Relaxed structures: amorphous Co55B22Fe18Sc5

A learned potential made each cell by melting and quenching, and DFT then relaxed it at 0 K.

A cell of the glass, with its volume free (22 B, 55 Co, 18 Fe and 5 Sc atoms), relaxed in r2SCAN:
100
Lattice="10.1278 0 0 0 10.1278 0 0 0 10.1278" pbc="T T T"
B 1.979 3.423 0.099
Fe 4.945 9.677 0.242
Co 5.214 1.988 0.311
B 1.16 0.282 0.53
Co 2.633 8.905 0.623
Co 6.6 4.036 0.706
Co 7.341 6.568 0.656
Fe 0.258 8.418 0.703
Co 4.919 7.35 1.166
B 6.475 0.548 1.272
Co 0.635 2.228 1.32
Fe 7.861 9.079 1.251
Co 8.258 1.655 1.499
Co 4.263 4.944 1.527
B 0.774 6.448 1.64
Co 3.169 2.764 1.682
Co 1.662 4.682 1.735
B 5.228 3.167 1.902
Sc 9.109 4.557 1.952
B 5.785 9.194 2.139
Co 2.149 0.68 2.275
Co 2.884 6.722 2.295
Co 4.959 1.082 2.472
Co 9.213 7.332 2.476
Co 3.642 9.18 2.599
Co 9.801 10.055 2.607
Co 6.414 5.111 2.735
Co 6.713 7.387 2.777
Co 1.304 8.219 2.795
Co 6.839 2.751 2.995
B 3.016 4.541 3.161
B 4.817 7.711 3.194
Fe 7.333 0.463 3.311
Co 9.373 2.347 3.669
Co 4.467 3.159 3.723
B 0.901 1.113 3.765
Co 1.757 3.029 3.788
Co 4.442 5.851 3.883
B 7.932 4.06 3.992
Co 5.44 9.429 4.137
Co 7.976 8.599 4.174
Fe 3.437 0.956 4.339
B 5.7 1.419 4.336
Co 8.221 6.088 4.352
Sc 1.244 5.83 4.472
Co 3.49 7.989 4.635
Fe 1.64 9.434 4.694
Co 10.001 7.95 4.935
Fe 9.252 0.31 4.989
Fe 6.131 4.435 4.978
Fe 7.561 2.234 5.32
Co 3.388 4.462 5.344
Co 9.317 4.143 5.362
B 2.881 2.613 5.515
Sc 5.958 7.247 5.571
Co 1.272 1.413 5.71
B 3.532 6.403 5.849
Co 6.749 0.044 5.931
B 9.635 2.199 6.121
Fe 5.021 2.33 6.059
B 9.3 6.22 6.062
Fe 4.305 9.651 6.245
Co 1.227 3.675 6.375
B 3.16 1.297 6.615
Fe 8.234 8.239 6.608
B 6.604 3.493 6.709
Co 2.345 8.021 6.691
Co 7.592 5.295 6.759
Co 0.214 9.538 6.838
B 2.176 10.045 6.911
Co 5.012 4.942 7.164
Co 2.36 5.589 7.245
B 6.705 1.714 7.343
Fe 8.523 0.65 7.485
Co 3.286 3.146 7.52
Co 8.431 3.101 7.451
Fe 0.397 7.263 7.499
Co 4.343 7.155 7.609
Co 10.043 5.021 7.683
B 8.649 6.56 8.033
Fe 6.176 9.198 8.068
Fe 4.726 1.207 8.244
Co 6.699 6.946 8.287
Sc 0.866 1.858 8.424
Co 3.567 9.235 8.492
Fe 6.114 3.305 8.642
B 1.818 4.16 8.557
Fe 1.269 9.254 8.835
Co 8.67 8.553 8.918
Co 7.969 4.902 9.153
Co 7.072 0.844 9.409
B 4.99 7.829 9.359
Co 3.899 3.777 9.587
Co 5.322 5.691 9.585
Co 8.655 2.703 9.709
Sc 2.422 6.453 9.678
Co 0.235 4.242 9.836
Co 9.579 6.486 9.95
Co 9.396 0.38 10.07
Co 2.919 1.199 10.069

A cell of the glass, with its volume free (22 B, 55 Co, 18 Fe and 5 Sc atoms), relaxed in r2SCAN:
100
Lattice="10.0995 0 0 0 10.0995 0 0 0 10.0995" pbc="T T T"
B 2.814 5.027 0.005
Fe 6.328 6.735 0.251
B 9.56 3.088 0.508
Co 1.435 3.47 0.662
Fe 0.98 8.001 0.698
Fe 8.856 6.796 0.911
B 6.829 1.338 0.979
Co 3.657 6.693 0.981
Fe 7.111 9.032 1.068
Co 5.059 0.472 1.263
Co 1.47 5.786 1.339
Co 5.588 3.099 1.475
Co 2.779 1.439 1.678
Co 7.94 2.877 1.84
Co 0.848 10.015 1.783
Co 8.618 0.628 1.925
Co 3.362 4.065 1.862
Co 7.023 5.141 1.891
B 4.994 5.466 1.921
Fe 9.445 4.637 1.995
Co 3.143 9.08 1.968
B 2.138 7.444 2.229
Co 5.237 8.105 2.21
B 7.31 7.33 2.312
Fe 0.515 2.197 2.386
Co 9.259 8.486 2.543
B 4.285 2.328 2.753
B 0.573 6.838 2.85
Co 1.308 4.429 3.21
B 2.147 0.361 3.366
Co 4.245 0.422 3.549
Co 6.302 2.047 3.531
Co 8.665 6.349 3.535
Fe 5.077 4.174 3.637
Co 6.001 6.436 3.573
Sc 3.218 6.058 3.77
Co 1.514 8.499 3.82
Sc 7.054 9.562 3.761
Co 8.782 2.131 3.92
Co 10.065 0.226 4.038
Co 2.524 2.363 3.952
B 0.435 3.103 4.36
Fe 7.467 4.404 4.393
B 9.745 4.711 4.449
B 4.455 2.187 4.568
Co 0.842 6.347 4.86
Co 9.149 8.274 5.055
B 7.391 2.289 5.323
Sc 4.49 8.382 5.271
Co 2.665 0.219 5.397
Co 7.091 7.048 5.51
Co 1.861 4.102 5.557
B 1.977 7.922 5.643
Co 5.71 3.305 5.744
Co 5.189 5.71 5.749
Co 5.655 0.98 5.753
B 3.81 4.307 5.799
Co 8.424 0.61 5.905
Fe 0.8 1.773 5.865
Co 9.136 3.39 5.964
Co 8.954 5.882 6.005
Co 0.661 9.474 6.224
Co 6.662 9.156 6.372
Co 3.484 2.409 6.467
Fe 2.812 6.184 6.558
Co 7.09 4.849 6.955
Co 0.521 7.245 7.125
B 1.697 3.011 7.287
Co 0.634 4.975 7.281
Co 4.207 0.234 7.526
B 5.281 2.037 7.542
Fe 7.482 2.506 7.526
Co 2.807 8.448 7.453
Fe 8.696 8.55 7.472
Fe 1.898 0.935 7.793
Co 4.978 4.084 7.774
B 8.872 4.342 7.761
Fe 6.465 7.288 7.794
B 4.833 8.493 7.797
Co 9.433 0.717 7.914
Co 2.76 4.436 8.217
Co 4.323 6.512 8.428
Fe 0.005 2.882 8.5
Co 8.44 6.19 8.467
Fe 0.885 9.105 8.617
Sc 6.588 0.059 8.744
B 6.257 5.449 8.689
Co 1.944 6.719 9.017
B 9.813 7.461 9.154
B 7.866 7.93 9.38
Sc 3.576 2.276 9.473
Co 6.139 2.526 9.453
Fe 0.147 5.103 9.592
Co 8.423 1.656 9.828
Fe 7.818 4.219 9.762
Co 4.683 8.558 9.858
Co 2.724 9.794 9.878
Co 0.805 1.249 10.032
Co 9.159 9.361 10.048
Co 4.903 4.737 10.061

A cell of the glass, with its volume free (22 B, 55 Co, 18 Fe and 5 Sc atoms), relaxed in r2SCAN:
100
Lattice="10.1203 0 0 0 10.1203 0 0 0 10.1203" pbc="T T T"
Co 1.236 2.878 0.194
Co 5.25 1.339 0.327
Co 7.405 2.824 0.318
Sc 6.216 5.573 0.288
Co 4.172 7.13 0.325
Co 0.59 5.305 0.437
B 0.963 0.528 0.512
Fe 3 0.653 0.522
Co 2.963 4.702 0.668
Co 8.742 7.024 0.678
Co 7.474 0.209 0.776
B 0.656 7.389 0.766
B 5.554 9.395 0.773
B 3.231 2.571 1.124
Co 8.603 4.72 1.182
B 9.583 0.443 1.533
Fe 5.14 3.48 1.5
B 6.592 1.795 1.742
Co 9.24 2.428 1.823
Co 2.35 6.776 1.801
Co 3.788 8.992 1.938
Fe 1.188 9.133 2.014
Co 1.587 1.686 2.171
B 4.021 5.282 2.286
Co 8.854 8.791 2.271
Co 0.741 4.091 2.465
Co 6.34 8.488 2.464
Co 7.18 3.373 2.816
Co 3.084 3.526 2.78
Co 6.075 5.477 2.799
Fe 0.221 6.556 2.855
Sc 4.585 1.222 2.995
Co 8.021 6.61 3.007
Co 7.698 0.842 3.125
B 8.866 4.587 3.149
Co 4.427 7.02 3.122
Co 10.046 0.745 3.539
Co 2.303 7.956 3.765
Co 2.295 0.266 3.922
Co 2.441 5.539 3.972
Co 1.571 2.731 4.348
Co 9.098 2.781 4.347
Fe 0.314 8.788 4.437
Co 8.13 8.751 4.441
Sc 4.769 4.195 4.582
Co 0.151 4.87 4.641
Co 7.633 4.827 4.761
Co 4.111 9.06 4.836
Fe 6.215 10.095 4.795
Co 6.77 2.324 4.898
B 3.615 6.99 4.968
Sc 6.115 7.094 5.192
Co 9.14 6.859 5.289
Co 8.649 0.685 5.536
B 2.064 9.063 5.519
Co 4.368 1.299 5.748
Fe 1.206 1.015 5.902
B 0.112 3.15 6.024
Co 2.019 4.328 5.974
Co 1.47 6.859 6.096
B 7.442 9.344 6.351
B 5.71 2.95 6.529
Co 3.743 5.8 6.534
B 4.01 7.856 6.489
B 8.004 5.78 6.568
Fe 7.993 3.542 6.783
Co 10.007 5.014 7.032
Co 5.489 9.262 6.995
Fe 6.751 1.239 7.073
Co 3.884 3.416 7.062
B 2.845 1.645 7.166
Sc 0.108 9.063 7.19
Co 2.986 9.58 7.162
Fe 6.115 5.052 7.251
B 9.299 6.863 7.287
Co 7.45 7.649 7.288
Co 9.463 1.686 7.392
Co 1.331 2.873 7.666
Co 4.535 1.068 8.125
Co 2.835 7.272 8.137
Fe 5.251 7.156 8.173
Co 7.946 9.873 8.339
Fe 1.853 4.975 8.429
B 7.868 2.263 8.539
Fe 1.566 0.773 8.644
Co 5.826 3.018 8.624
B 7.459 4.04 8.844
Co 4.211 5.083 8.849
Fe 8.293 5.784 8.751
Co 0.437 6.966 8.843
B 8.71 7.886 8.768
Co 9.478 3.692 9.052
Fe 3.383 2.831 9.231
B 6.116 10.099 9.198
Co 4.293 9.175 9.304
Fe 9.385 1.367 9.702
Co 6.829 8.17 9.743
Fe 1.983 8.713 9.809
B 2.213 6.506 9.923
Fe 9.69 9.126 10.072

A cell of the glass, with its volume free (22 B, 55 Co, 18 Fe and 5 Sc atoms), relaxed in r2SCAN:
100
Lattice="10.0834 0 0 0 10.0834 0 0 0 10.0834" pbc="T T T"
Co 9.081 3.854 0.005
Co 5.841 7.555 0.106
Co 1.445 3.33 0.279
Fe 2.844 5.642 0.273
Co 4.558 9.606 0.358
B 0.693 5.236 0.462
Sc 9.919 9.059 0.596
B 7.486 0.088 0.751
Co 2.551 1.173 0.791
Co 9.009 6.171 0.84
Co 5.229 5.389 1.05
B 4.126 7.173 1.004
Co 4.973 1.609 1.201
Co 7.315 2.161 1.194
B 6.996 6.345 1.259
Co 2.565 8.468 1.265
Co 9.813 2.043 1.554
Co 7.67 8.314 1.637
B 5.716 3.485 1.65
Co 3.691 3.596 1.75
Co 1.079 6.697 1.845
B 1.856 4.707 1.925
Co 7.461 4.44 1.954
Fe 9.857 4.325 2.315
B 9.386 7.243 2.328
Fe 6.29 0.109 2.647
Co 1.054 0.394 2.635
Co 8.575 0.432 2.622
Co 1.767 2.661 2.628
Co 3.298 6.188 2.581
Fe 5.38 7.709 2.708
Sc 3.649 0.228 3.014
Fe 7.788 6.485 3.3
Co 5.653 2.348 3.38
Fe 2.128 8.144 3.536
Co 8.041 2.617 3.556
Fe 9.662 8.669 3.591
B 3.688 2.705 3.748
Sc 5.368 4.91 3.716
Fe 2.462 4.406 4.045
Co 7.416 8.687 4.242
Co 0.137 3.161 4.343
Sc 0.436 6.056 4.331
B 1.419 9.909 4.493
Co 2.216 1.649 4.711
Co 8.118 4.684 4.664
Co 9.659 0.765 4.812
Co 3.707 6.921 4.8
Co 5.158 8.879 4.815
Co 7.179 0.856 4.971
Co 6.329 6.836 5.349
Co 4.805 1.139 5.362
Co 0.767 8.369 5.561
Co 3.066 9.468 5.621
Co 3.836 3.371 5.675
Fe 6.274 3.161 5.772
B 8.906 9.169 5.753
Co 8.662 7.088 5.904
Fe 8.716 2.74 6.174
Fe 1.454 3.179 6.355
Co 4.862 5.314 6.409
Fe 2.388 5.677 6.368
Co 9.819 4.87 6.49
B 3.082 1.577 6.57
Co 1.113 0.547 6.693
B 6.656 1.39 6.938
Co 7.36 5.047 6.895
B 0.509 6.718 6.902
Co 4.498 7.646 6.944
Co 6.275 9.493 6.902
B 8.073 8.576 7.175
Fe 8.557 0.555 7.303
Fe 2.212 8.047 7.326
Co 4.897 2.128 7.625
B 5.753 4.084 7.814
Fe 6.681 7.119 7.795
Co 9.998 8.628 7.811
Fe 3.943 9.992 7.836
B 8.807 4.34 8.138
Fe 0.051 2.639 8.249
Co 7.383 2.844 8.254
B 2.843 6.226 8.294
Sc 3.278 3.813 8.421
Fe 9.027 6.486 8.374
B 0.25 0.471 8.541
Co 2.297 1.622 8.472
Co 0.968 4.973 8.49
B 5.485 8.758 8.64
Co 4.868 5.779 8.749
Co 7.614 8.981 9.129
Co 6.237 0.849 9.168
Co 3.633 7.796 9.23
Co 1.97 9.536 9.24
Co 7.14 5.188 9.441
Co 1.145 7.142 9.43
B 4.161 1.572 9.468
Co 8.704 1.227 9.643
Co 5.544 3.348 9.728
B 0.739 1.362 9.939
B 7.742 7.183 9.883
